Relaxed surfaces of Pd16B3 (C2/c)

Miller indices refer to the conventional cell with roughly a = 16.2 Å, b = 8.1 Å, c = 9.0 Å, beta = 116.7°. A slab's termination, or an adsorbate's site, needn't be the most stable one. Unless it was free, the lattice is the bulk crystal's, which may come from another functional.

A (310) slab with O added as an adsorbate (18 B, 1 O and 96 Pd atoms), relaxed in r2SCAN with the first 58 atoms held:
115
Lattice="9.0086 0 0 -3.6479 14.1511 0 0 0 26.7728" pbc="T T F"
Pd 4.831 3.759 6.046
Pd 3.008 1.704 6.313
Pd 5.763 8.561 6.257
Pd 3.905 6.558 6.526
Pd -2.436 13.646 6.55
Pd 4.858 11.415 6.698
Pd 2.088 4.32 6.764
Pd 0.355 2.109 6.95
Pd 2.999 9.193 6.987
Pd 1.259 6.95 7.134
Pd 3.9 14.144 7.207
B -0.59 14.068 7.25
Pd -0.573 4.803 7.422
Pd 2.098 11.875 7.447
B 3.955 4.78 7.528
Pd 0.319 9.724 7.622
Pd 6.62 2.559 7.711
B 4.874 9.577 7.712
Pd 4.906 0.356 7.949
Pd -1.464 7.42 7.937
Pd -0.563 12.286 8.22
B 3.901 12.409 8.245
Pd 5.833 5.27 8.267
B -0.553 3.062 8.507
Pd -2.296 10.126 8.487
Pd 3.972 2.989 8.594
B 0.386 7.97 8.628
Pd 4.867 7.854 8.844
Pd 2.137 0.858 8.856
Pd 3.031 5.738 9.103
Pd -3.243 12.785 9.063
Pd 1.289 3.517 9.331
Pd 3.943 10.575 9.333
Pd 8.465 1.273 9.573
Pd 2.172 8.395 9.553
Pd 0.341 6.15 9.771
Pd 2.999 13.266 9.859
Pd 1.234 11.027 9.998
Pd 7.532 3.976 10.1
Pd 5.794 1.712 10.27
Pd -0.569 8.861 10.298
Pd 0.322 13.721 10.535
Pd 6.608 6.627 10.574
Pd 4.857 4.444 10.824
Pd -1.528 11.482 10.801
Pd 3.012 2.201 11.104
Pd 5.76 9.304 11.092
Pd -2.361 14.132 11.327
B -0.583 7.07 11.418
Pd 3.942 7.182 11.357
Pd 2.096 4.895 11.611
B 0.322 11.961 11.592
Pd 4.83 12.001 11.625
Pd 0.343 2.735 11.849
B 4.883 2.594 11.855
Pd 2.975 9.765 11.863
Pd 7.52 0.467 12.125
Pd 1.266 7.568 12.148
Pd -0.563 5.299 12.419
B 3.911 5.437 12.419
Pd 2.165 12.418 12.423
Pd 6.688 3.143 12.659
Pd 0.321 10.188 12.652
B 4.819 10.232 12.678
Pd 4.849 0.857 12.923
B 0.363 0.963 12.857
Pd -1.509 8.058 12.946
Pd 5.771 5.852 13.176
Pd -0.608 12.887 13.188
Pd 3.93 3.593 13.451
Pd -2.326 10.712 13.456
Pd 2.18 1.412 13.705
Pd 4.816 8.465 13.724
Pd 2.97 6.317 13.987
Pd -3.292 13.333 13.986
Pd 1.244 4.066 14.177
Pd 3.922 11.161 14.281
Pd 2.151 8.923 14.423
Pd 8.445 1.892 14.501
Pd 0.302 6.777 14.689
Pd 2.976 13.799 14.728
Pd 7.482 4.535 14.927
Pd 1.231 11.598 14.967
Pd 5.752 2.313 15.178
Pd -0.609 9.395 15.204
Pd 3.929 0.187 15.438
Pd 6.608 7.228 15.429
B 8.4 0.08 15.664
Pd 4.82 5.082 15.669
B 0.307 4.995 15.765
Pd -1.539 12.061 15.786
Pd 2.94 2.787 16.01
B 1.274 9.769 16.039
Pd 5.739 9.891 15.996
Pd 1.243 0.636 16.347
Pd 3.892 7.648 16.269
Pd 2.147 5.496 16.553
Pd 4.862 12.471 16.648
B 0.293 12.616 16.58
B 4.809 3.283 16.738
Pd 0.323 3.26 16.85
Pd 3.141 10.296 16.914
Pd 7.515 1.126 17.136
Pd 1.203 8.062 17.08
Pd -0.638 5.984 17.274
Pd 2.169 13.003 17.296
Pd 6.659 3.804 17.503
B 4.82 8.952 17.599
Pd 0.321 10.765 17.571
Pd 4.874 1.513 17.748
Pd -1.468 8.585 17.695
Pd 5.757 6.414 17.95
Pd -0.611 13.642 18.017
Pd 3.962 4.351 18.209
O 5.447 8.551 18.66

A (310) slab (18 B and 96 Pd atoms), relaxed in r2SCAN with the first 58 atoms held:
114
Lattice="9.0086 0 0 -3.6479 14.1511 0 0 0 26.7728" pbc="T T F"
Pd 4.831 3.759 6.046
Pd 3.008 1.704 6.313
Pd 5.763 8.561 6.257
Pd 3.905 6.558 6.526
Pd -2.436 13.646 6.55
Pd 4.858 11.415 6.698
Pd 2.088 4.32 6.764
Pd 0.355 2.109 6.95
Pd 2.999 9.193 6.987
Pd 1.259 6.95 7.134
Pd 3.9 14.144 7.207
B -0.59 14.068 7.25
Pd -0.573 4.803 7.422
Pd 2.098 11.875 7.447
B 3.955 4.78 7.528
Pd 0.319 9.724 7.622
Pd 6.62 2.559 7.711
B 4.874 9.577 7.712
Pd 4.906 0.356 7.949
Pd -1.464 7.42 7.937
Pd -0.563 12.286 8.22
B 3.901 12.409 8.245
Pd 5.833 5.27 8.267
B -0.553 3.062 8.507
Pd -2.296 10.126 8.487
Pd 3.972 2.989 8.594
B 0.386 7.97 8.628
Pd 4.867 7.854 8.844
Pd 2.137 0.858 8.856
Pd 3.031 5.738 9.103
Pd -3.243 12.785 9.063
Pd 1.289 3.517 9.331
Pd 3.943 10.575 9.333
Pd 8.465 1.273 9.573
Pd 2.172 8.395 9.553
Pd 0.341 6.15 9.771
Pd 2.999 13.266 9.859
Pd 1.234 11.027 9.998
Pd 7.532 3.976 10.1
Pd 5.794 1.712 10.27
Pd -0.569 8.861 10.298
Pd 0.322 13.721 10.535
Pd 6.608 6.627 10.574
Pd 4.857 4.444 10.824
Pd -1.528 11.482 10.801
Pd 3.012 2.201 11.104
Pd 5.76 9.304 11.092
Pd -2.361 14.132 11.327
B -0.583 7.07 11.418
Pd 3.942 7.182 11.357
Pd 2.096 4.895 11.611
B 0.322 11.961 11.592
Pd 4.83 12.001 11.625
Pd 0.343 2.735 11.849
B 4.883 2.594 11.855
Pd 2.975 9.765 11.863
Pd 7.52 0.467 12.125
Pd 1.266 7.568 12.148
Pd -0.561 5.299 12.423
B 3.903 5.44 12.419
Pd 2.164 12.421 12.412
Pd 0.312 10.187 12.648
Pd 6.69 3.141 12.662
B 4.817 10.225 12.68
Pd 4.847 0.855 12.92
B 0.362 0.965 12.855
Pd -1.505 8.057 12.945
Pd 5.774 5.834 13.17
Pd -0.618 12.885 13.182
Pd 3.934 3.592 13.451
Pd -2.341 10.706 13.475
Pd 2.179 1.413 13.7
Pd 4.823 8.466 13.738
Pd 2.996 6.328 14.003
Pd -3.296 13.328 13.976
Pd 1.259 4.063 14.174
Pd 3.909 11.161 14.274
Pd 2.146 8.923 14.415
Pd 8.45 1.89 14.502
Pd 0.326 6.767 14.7
Pd 2.974 13.796 14.721
Pd 7.502 4.523 14.941
Pd 1.202 11.617 14.943
Pd 5.761 2.3 15.174
Pd -0.617 9.406 15.207
Pd 3.925 0.187 15.431
Pd 6.657 7.18 15.415
B 8.408 0.076 15.645
Pd 4.819 5.054 15.682
B 0.336 4.978 15.766
Pd -1.564 12.066 15.787
Pd 2.962 2.77 16.007
B 1.245 9.783 16.028
Pd 5.708 9.907 16.053
Pd 1.25 0.62 16.339
Pd 3.891 7.684 16.325
Pd 2.172 5.48 16.564
Pd 4.826 12.469 16.645
B 0.274 12.616 16.566
B 4.838 3.264 16.746
Pd 3.046 10.318 16.829
Pd 0.356 3.237 16.851
B 5.739 8.126 17.021
Pd 7.532 1.09 17.142
Pd 1.249 8.048 17.068
Pd -0.568 5.93 17.326
Pd 2.147 13.001 17.293
Pd 6.706 3.722 17.511
Pd 0.288 10.778 17.575
Pd -1.422 8.546 17.72
Pd 4.887 1.488 17.751
Pd 5.791 6.341 17.962
Pd -0.613 13.635 18.021
Pd 3.966 4.288 18.231

A (010) slab with H added as an adsorbate (18 B, 1 H and 96 Pd atoms), relaxed in r2SCAN with the first 57 atoms held:
115
Lattice="9.0086 0 0 1.7128 14.4672 0 0 0 24.5599" pbc="T T F"
Pd 7.629 2.675 5.886
Pd 7.597 11.793 5.886
Pd 4.076 0.895 5.992
Pd 1.333 1.794 6.005
B 3.144 2.713 6.003
Pd 4.953 3.638 5.996
Pd 2.225 4.533 6.002
Pd 8.529 5.405 5.988
Pd 5.795 6.325 6.007
Pd 3.109 7.234 5.956
B 7.613 7.234 6.014
Pd 9.43 8.142 6.007
Pd 6.697 9.062 5.988
Pd 3.992 9.934 6.002
Pd 10.273 10.83 5.996
B 3.073 11.754 6.003
Pd 4.884 12.673 6.005
Pd 2.141 13.573 5.992
Pd 6.756 0 6.072
B 7.669 2.646 7.878
B 7.556 11.822 7.878
Pd 2.252 0 7.968
Pd 8.595 0.838 7.987
Pd 5.806 1.788 7.985
Pd 0.468 3.625 7.963
Pd 6.73 4.534 7.969
Pd 4.043 5.394 7.992
Pd 1.262 6.3 7.983
B 3.109 7.234 7.978
Pd 4.955 8.168 7.983
Pd 2.174 9.073 7.992
Pd 8.495 9.933 7.969
Pd 5.749 10.842 7.963
Pd 9.419 12.679 7.985
Pd 6.63 13.629 7.987
Pd 3.142 2.713 8.067
Pd 7.613 7.234 8.071
Pd 3.075 11.755 8.067
Pd 2.22 4.528 9.945
Pd 3.997 9.94 9.945
B 2.252 0 10.029
Pd 6.756 0 9.973
Pd 4.096 0.93 10.032
Pd 1.325 1.84 10.014
Pd 7.646 2.693 10.022
Pd 4.891 3.6 10.03
Pd 8.563 5.439 10.028
Pd 5.783 6.383 10.024
Pd 9.443 8.084 10.024
Pd 6.663 9.029 10.028
Pd 1.326 10.867 10.03
Pd 7.58 11.775 10.022
Pd 4.892 12.627 10.014
Pd 2.121 13.537 10.032
B 6.704 4.571 10.085
Pd 3.109 7.234 10.051
B 8.522 9.897 10.085
B 6.753 0 12.03
Pd 8.601 0.926 12.029
Pd 5.835 1.842 12.038
Pd 3.144 2.689 12.034
Pd 9.396 3.6 12.025
B 2.198 4.568 11.974
Pd 4.056 5.439 12.028
Pd 1.279 6.383 12.033
Pd 7.611 7.232 12.006
Pd 4.936 8.082 12.036
Pd 2.16 9.027 12.031
B 4.017 9.895 11.973
Pd 5.825 10.869 12.034
Pd 3.076 11.775 12.032
Pd 9.4 12.628 12.05
Pd 6.624 13.537 12.032
Pd 6.724 4.524 12.115
Pd 8.498 9.94 12.112
Pd 3.964 14.465 12.088
Pd 7.65 2.709 13.987
Pd 3.107 7.23 13.988
Pd 7.585 11.752 13.986
Pd 6.757 -0.001 14.093
Pd 4.096 0.836 14.071
Pd 1.301 1.797 14.069
Pd 4.972 3.621 14.093
Pd 2.228 4.534 14.089
Pd 8.547 5.391 14.063
Pd 5.764 6.295 14.073
B 7.608 7.228 14.08
Pd 9.453 8.16 14.069
Pd 6.676 9.069 14.064
Pd 3.988 9.926 14.098
Pd 10.257 10.83 14.091
Pd 4.91 12.674 14.086
Pd 2.131 13.626 14.08
B 3.164 2.645 14.176
B 3.05 11.817 14.167
Pd 2.244 0.013 16.002
Pd 1.289 6.313 16.05
B 3.11 7.216 16.046
B 7.579 11.75 16.048
Pd 8.572 0.896 16.077
Pd 5.84 1.797 16.052
B 7.651 2.715 16.052
Pd 0.451 3.635 16.063
Pd 6.733 4.533 16.055
Pd 4.028 5.397 16.072
Pd 7.611 7.231 16.101
Pd 4.921 8.136 16.052
Pd 2.178 9.038 16.066
Pd 8.497 9.927 16.052
Pd 5.777 10.82 16.061
Pd 9.385 12.664 16.062
Pd 6.657 13.575 16.062
Pd 3.132 2.677 16.17
Pd 3.065 11.717 16.192
H 3.174 13.324 16.883

A (010) slab with H added as an adsorbate (18 B, 1 H and 96 Pd atoms), relaxed in r2SCAN with the first 57 atoms held:
115
Lattice="9.0086 0 0 1.7128 14.4672 0 0 0 24.5599" pbc="T T F"
Pd 7.629 2.675 5.886
Pd 7.597 11.793 5.886
Pd 4.076 0.895 5.992
Pd 1.333 1.794 6.005
B 3.144 2.713 6.003
Pd 4.953 3.638 5.996
Pd 2.225 4.533 6.002
Pd 8.529 5.405 5.988
Pd 5.795 6.325 6.007
Pd 3.109 7.234 5.956
B 7.613 7.234 6.014
Pd 9.43 8.142 6.007
Pd 6.697 9.062 5.988
Pd 3.992 9.934 6.002
Pd 10.273 10.83 5.996
B 3.073 11.754 6.003
Pd 4.884 12.673 6.005
Pd 2.141 13.573 5.992
Pd 6.756 0 6.072
B 7.669 2.646 7.878
B 7.556 11.822 7.878
Pd 2.252 0 7.968
Pd 8.595 0.838 7.987
Pd 5.806 1.788 7.985
Pd 0.468 3.625 7.963
Pd 6.73 4.534 7.969
Pd 4.043 5.394 7.992
Pd 1.262 6.3 7.983
B 3.109 7.234 7.978
Pd 4.955 8.168 7.983
Pd 2.174 9.073 7.992
Pd 8.495 9.933 7.969
Pd 5.749 10.842 7.963
Pd 9.419 12.679 7.985
Pd 6.63 13.629 7.987
Pd 3.142 2.713 8.067
Pd 7.613 7.234 8.071
Pd 3.075 11.755 8.067
Pd 2.22 4.528 9.945
Pd 3.997 9.94 9.945
B 2.252 0 10.029
Pd 6.756 0 9.973
Pd 4.096 0.93 10.032
Pd 1.325 1.84 10.014
Pd 7.646 2.693 10.022
Pd 4.891 3.6 10.03
Pd 8.563 5.439 10.028
Pd 5.783 6.383 10.024
Pd 9.443 8.084 10.024
Pd 6.663 9.029 10.028
Pd 1.326 10.867 10.03
Pd 7.58 11.775 10.022
Pd 4.892 12.627 10.014
Pd 2.121 13.537 10.032
B 6.704 4.571 10.085
Pd 3.109 7.234 10.051
B 8.522 9.897 10.085
B 6.753 0.001 12.027
Pd 8.598 0.929 12.032
Pd 5.833 1.841 12.046
Pd 3.141 2.691 12.036
Pd 9.396 3.594 12.035
B 2.196 4.57 11.973
Pd 4.055 5.439 12.029
Pd 1.278 6.384 12.035
Pd 7.613 7.232 12.005
Pd 4.938 8.083 12.034
Pd 2.163 9.027 12.028
B 4.021 9.898 11.974
Pd 5.833 10.865 12.026
Pd 3.077 11.776 12.037
Pd 9.398 12.63 12.047
Pd 6.621 13.538 12.027
Pd 2.248 0 12.087
Pd 6.723 4.523 12.113
Pd 8.503 9.941 12.113
Pd 7.643 2.713 13.998
Pd 3.107 7.232 13.986
Pd 7.582 11.753 13.986
Pd 4.095 0.835 14.071
Pd 1.305 1.786 14.077
Pd 4.971 3.629 14.095
Pd 2.224 4.537 14.09
Pd 8.544 5.393 14.063
Pd 5.765 6.302 14.07
B 7.612 7.233 14.08
Pd 9.459 8.167 14.07
Pd 6.681 9.073 14.064
Pd 3.995 9.929 14.091
Pd 10.257 10.835 14.091
Pd 4.92 12.674 14.076
Pd 2.124 13.623 14.072
Pd 8.461 14.459 14.093
B 3.166 2.65 14.177
B 3.052 11.815 14.181
Pd 5.848 1.806 16.045
Pd 1.288 6.329 16.048
B 3.107 7.232 16.044
Pd 4.926 8.138 16.049
B 7.58 11.749 16.049
Pd 3.951 14.457 16.008
Pd 8.552 0.892 16.073
B 7.635 2.761 16.063
Pd 0.441 3.644 16.063
Pd 6.715 4.564 16.063
Pd 4.014 5.403 16.069
Pd 7.615 7.242 16.101
Pd 2.194 9.059 16.069
Pd 8.5 9.929 16.056
Pd 5.775 10.826 16.062
Pd 9.388 12.663 16.059
Pd 6.658 13.577 16.067
Pd 3.125 2.668 16.169
Pd 3.098 11.774 16.172
H 0.988 0.517 16.969

A (010) slab with H added as an adsorbate (18 B, 1 H and 96 Pd atoms), relaxed in r2SCAN with the first 57 atoms held:
115
Lattice="9.0086 0 0 1.7128 14.4672 0 0 0 24.5599" pbc="T T F"
Pd 7.629 2.675 5.886
Pd 7.597 11.793 5.886
Pd 4.076 0.895 5.992
Pd 1.333 1.794 6.005
B 3.144 2.713 6.003
Pd 4.953 3.638 5.996
Pd 2.225 4.533 6.002
Pd 8.529 5.405 5.988
Pd 5.795 6.325 6.007
Pd 3.109 7.234 5.956
B 7.613 7.234 6.014
Pd 9.43 8.142 6.007
Pd 6.697 9.062 5.988
Pd 3.992 9.934 6.002
Pd 10.273 10.83 5.996
B 3.073 11.754 6.003
Pd 4.884 12.673 6.005
Pd 2.141 13.573 5.992
Pd 6.756 0 6.072
B 7.669 2.646 7.878
B 7.556 11.822 7.878
Pd 2.252 0 7.968
Pd 8.595 0.838 7.987
Pd 5.806 1.788 7.985
Pd 0.468 3.625 7.963
Pd 6.73 4.534 7.969
Pd 4.043 5.394 7.992
Pd 1.262 6.3 7.983
B 3.109 7.234 7.978
Pd 4.955 8.168 7.983
Pd 2.174 9.073 7.992
Pd 8.495 9.933 7.969
Pd 5.749 10.842 7.963
Pd 9.419 12.679 7.985
Pd 6.63 13.629 7.987
Pd 3.142 2.713 8.067
Pd 7.613 7.234 8.071
Pd 3.075 11.755 8.067
Pd 2.22 4.528 9.945
Pd 3.997 9.94 9.945
B 2.252 0 10.029
Pd 6.756 0 9.973
Pd 4.096 0.93 10.032
Pd 1.325 1.84 10.014
Pd 7.646 2.693 10.022
Pd 4.891 3.6 10.03
Pd 8.563 5.439 10.028
Pd 5.783 6.383 10.024
Pd 9.443 8.084 10.024
Pd 6.663 9.029 10.028
Pd 1.326 10.867 10.03
Pd 7.58 11.775 10.022
Pd 4.892 12.627 10.014
Pd 2.121 13.537 10.032
B 6.704 4.571 10.085
Pd 3.109 7.234 10.051
B 8.522 9.897 10.085
B 6.757 0 12.02
Pd 8.603 0.932 12.026
Pd 5.827 1.843 12.045
Pd 3.143 2.693 12.039
Pd 9.399 3.602 12.028
B 2.2 4.571 11.974
Pd 4.057 5.44 12.029
Pd 1.278 6.385 12.036
Pd 7.612 7.233 12.008
Pd 4.938 8.083 12.036
Pd 2.158 9.029 12.031
B 4.015 9.896 11.975
Pd 5.825 10.867 12.03
Pd 3.072 11.773 12.038
Pd 9.396 12.622 12.046
Pd 6.621 13.536 12.027
Pd 2.251 -0.001 12.086
Pd 6.723 4.524 12.113
Pd 8.5 9.942 12.113
Pd 7.652 2.726 13.987
Pd 3.109 7.235 13.988
Pd 7.567 11.74 13.99
Pd 6.749 -0.001 14.068
Pd 4.08 0.836 14.08
Pd 1.297 1.786 14.076
Pd 4.974 3.618 14.104
Pd 2.231 4.536 14.09
Pd 8.548 5.394 14.066
Pd 5.766 6.293 14.075
B 7.611 7.231 14.082
Pd 9.456 8.169 14.073
Pd 6.675 9.069 14.066
Pd 3.986 9.935 14.091
Pd 10.245 10.848 14.106
Pd 4.912 12.684 14.082
Pd 2.128 13.629 14.075
B 3.159 2.646 14.182
B 3.05 11.82 14.181
Pd 2.24 0.002 15.994
B 7.682 2.739 16.048
Pd 1.291 6.333 16.048
B 3.109 7.233 16.046
Pd 4.924 8.137 16.048
Pd 8.565 0.895 16.071
Pd 5.874 1.773 16.068
Pd 0.472 3.648 16.065
Pd 6.728 4.53 16.058
Pd 4.02 5.402 16.073
Pd 7.608 7.227 16.104
Pd 2.196 9.064 16.07
Pd 8.497 9.917 16.063
Pd 5.751 10.824 16.063
B 7.566 11.712 16.051
Pd 9.35 12.693 16.062
Pd 6.655 13.563 16.086
Pd 3.138 2.671 16.174
Pd 3.07 11.8 16.173
H 6.457 0.067 16.419

A (010) slab with H added as an adsorbate (18 B, 1 H and 96 Pd atoms), relaxed in r2SCAN with the first 57 atoms held:
115
Lattice="9.0086 0 0 1.7128 14.4672 0 0 0 24.5599" pbc="T T F"
Pd 7.629 2.675 5.886
Pd 7.597 11.793 5.886
Pd 4.076 0.895 5.992
Pd 1.333 1.794 6.005
B 3.144 2.713 6.003
Pd 4.953 3.638 5.996
Pd 2.225 4.533 6.002
Pd 8.529 5.405 5.988
Pd 5.795 6.325 6.007
Pd 3.109 7.234 5.956
B 7.613 7.234 6.014
Pd 9.43 8.142 6.007
Pd 6.697 9.062 5.988
Pd 3.992 9.934 6.002
Pd 10.273 10.83 5.996
B 3.073 11.754 6.003
Pd 4.884 12.673 6.005
Pd 2.141 13.573 5.992
Pd 6.756 0 6.072
B 7.669 2.646 7.878
B 7.556 11.822 7.878
Pd 2.252 0 7.968
Pd 8.595 0.838 7.987
Pd 5.806 1.788 7.985
Pd 0.468 3.625 7.963
Pd 6.73 4.534 7.969
Pd 4.043 5.394 7.992
Pd 1.262 6.3 7.983
B 3.109 7.234 7.978
Pd 4.955 8.168 7.983
Pd 2.174 9.073 7.992
Pd 8.495 9.933 7.969
Pd 5.749 10.842 7.963
Pd 9.419 12.679 7.985
Pd 6.63 13.629 7.987
Pd 3.142 2.713 8.067
Pd 7.613 7.234 8.071
Pd 3.075 11.755 8.067
Pd 2.22 4.528 9.945
Pd 3.997 9.94 9.945
B 2.252 0 10.029
Pd 6.756 0 9.973
Pd 4.096 0.93 10.032
Pd 1.325 1.84 10.014
Pd 7.646 2.693 10.022
Pd 4.891 3.6 10.03
Pd 8.563 5.439 10.028
Pd 5.783 6.383 10.024
Pd 9.443 8.084 10.024
Pd 6.663 9.029 10.028
Pd 1.326 10.867 10.03
Pd 7.58 11.775 10.022
Pd 4.892 12.627 10.014
Pd 2.121 13.537 10.032
B 6.704 4.571 10.085
Pd 3.109 7.234 10.051
B 8.522 9.897 10.085
B 6.756 0 12.034
Pd 8.602 0.929 12.027
Pd 5.833 1.841 12.042
Pd 3.144 2.69 12.035
Pd 9.396 3.602 12.024
B 2.2 4.57 11.975
Pd 4.058 5.441 12.03
Pd 1.28 6.385 12.035
Pd 7.613 7.234 12.004
Pd 4.937 8.082 12.035
Pd 2.159 9.026 12.03
B 4.017 9.898 11.975
Pd 5.829 10.865 12.024
Pd 3.073 11.777 12.035
Pd 9.393 12.626 12.042
Pd 6.624 13.538 12.027
Pd 2.252 0 12.086
Pd 6.724 4.523 12.115
Pd 8.501 9.944 12.115
Pd 7.647 2.712 13.985
Pd 3.109 7.234 13.984
Pd 7.578 11.755 13.985
Pd 6.756 0 14.099
Pd 4.101 0.836 14.065
Pd 1.299 1.793 14.066
Pd 4.97 3.625 14.097
Pd 2.229 4.535 14.094
Pd 8.548 5.394 14.062
Pd 5.767 6.297 14.073
B 7.613 7.234 14.078
Pd 9.459 8.171 14.073
Pd 6.678 9.074 14.062
Pd 3.988 9.932 14.094
Pd 10.256 10.842 14.097
Pd 4.918 12.674 14.066
Pd 2.116 13.631 14.065
B 3.167 2.649 14.182
B 3.05 11.818 14.182
Pd 2.252 0 15.985
B 7.66 2.716 16.048
Pd 1.291 6.331 16.047
B 3.109 7.234 16.041
Pd 4.926 8.136 16.047
B 7.566 11.751 16.048
Pd 8.59 0.893 16.067
Pd 5.853 1.794 16.057
Pd 0.453 3.646 16.063
Pd 6.734 4.535 16.056
Pd 4.019 5.4 16.071
Pd 7.613 7.234 16.099
Pd 2.198 9.068 16.071
Pd 8.492 9.932 16.056
Pd 5.764 10.822 16.063
Pd 9.372 12.674 16.057
Pd 6.635 13.574 16.067
Pd 3.121 2.642 16.175
Pd 3.096 11.826 16.175
H 2.252 0 17.514

A (010) slab with O added as an adsorbate (18 B, 1 O and 96 Pd atoms), relaxed in r2SCAN with the first 57 atoms held:
115
Lattice="9.0086 0 0 1.7128 14.4672 0 0 0 24.5599" pbc="T T F"
Pd 7.629 2.675 5.886
Pd 7.597 11.793 5.886
Pd 4.076 0.895 5.992
Pd 1.333 1.794 6.005
B 3.144 2.713 6.003
Pd 4.953 3.638 5.996
Pd 2.225 4.533 6.002
Pd 8.529 5.405 5.988
Pd 5.795 6.325 6.007
Pd 3.109 7.234 5.956
B 7.613 7.234 6.014
Pd 9.43 8.142 6.007
Pd 6.697 9.062 5.988
Pd 3.992 9.934 6.002
Pd 10.273 10.83 5.996
B 3.073 11.754 6.003
Pd 4.884 12.673 6.005
Pd 2.141 13.573 5.992
Pd 6.756 0 6.072
B 7.669 2.646 7.878
B 7.556 11.822 7.878
Pd 2.252 0 7.968
Pd 8.595 0.838 7.987
Pd 5.806 1.788 7.985
Pd 0.468 3.625 7.963
Pd 6.73 4.534 7.969
Pd 4.043 5.394 7.992
Pd 1.262 6.3 7.983
B 3.109 7.234 7.978
Pd 4.955 8.168 7.983
Pd 2.174 9.073 7.992
Pd 8.495 9.933 7.969
Pd 5.749 10.842 7.963
Pd 9.419 12.679 7.985
Pd 6.63 13.629 7.987
Pd 3.142 2.713 8.067
Pd 7.613 7.234 8.071
Pd 3.075 11.755 8.067
Pd 2.22 4.528 9.945
Pd 3.997 9.94 9.945
B 2.252 0 10.029
Pd 6.756 0 9.973
Pd 4.096 0.93 10.032
Pd 1.325 1.84 10.014
Pd 7.646 2.693 10.022
Pd 4.891 3.6 10.03
Pd 8.563 5.439 10.028
Pd 5.783 6.383 10.024
Pd 9.443 8.084 10.024
Pd 6.663 9.029 10.028
Pd 1.326 10.867 10.03
Pd 7.58 11.775 10.022
Pd 4.892 12.627 10.014
Pd 2.121 13.537 10.032
B 6.704 4.571 10.085
Pd 3.109 7.234 10.051
B 8.522 9.897 10.085
Pd 8.599 0.927 12.021
Pd 5.829 1.839 12.043
Pd 3.147 2.693 12.034
Pd 9.401 3.596 12.028
B 2.202 4.57 11.973
Pd 4.061 5.436 12.029
Pd 1.282 6.381 12.024
Pd 7.616 7.235 12.003
Pd 4.938 8.084 12.031
Pd 2.162 9.033 12.025
B 4.03 9.903 11.973
Pd 5.837 10.874 12.049
Pd 3.076 11.774 12.029
Pd 6.629 13.527 12.037
B 8.468 14.465 12.029
Pd 2.259 0.002 12.08
Pd 6.728 4.527 12.113
Pd 8.49 9.957 12.119
Pd 9.38 12.621 12.06
Pd 7.65 2.711 13.981
Pd 3.11 7.231 13.98
Pd 2.131 13.64 14.043
Pd 4.084 0.841 14.055
Pd 1.306 1.794 14.062
Pd 4.976 3.627 14.092
Pd 2.229 4.542 14.088
Pd 8.55 5.391 14.062
Pd 5.77 6.299 14.074
B 7.614 7.23 14.078
Pd 9.465 8.149 14.053
Pd 6.673 9.069 14.052
Pd 3.98 9.924 14.09
Pd 10.247 10.832 14.076
Pd 7.549 11.75 14.069
Pd 4.912 12.676 14.075
Pd 8.458 14.464 14.088
B 3.164 2.663 14.184
B 3.046 11.823 14.167
Pd 2.231 0.007 15.969
Pd 5.845 1.815 16.04
B 7.657 2.716 16.044
B 3.102 7.219 16.038
Pd 4.914 8.131 16.044
Pd 8.487 9.938 16.002
Pd 5.692 10.789 16.015
Pd 9.372 12.644 15.968
Pd 6.607 13.68 16.031
Pd 8.569 0.878 16.051
Pd 0.459 3.623 16.058
Pd 6.745 4.542 16.052
Pd 4.03 5.398 16.071
Pd 1.288 6.31 16.052
Pd 7.626 7.25 16.098
Pd 2.177 9.045 16.06
Pd 3.131 2.673 16.174
Pd 3.048 11.8 16.157
B 7.772 11.678 16.797
O 6.824 12.052 17.587
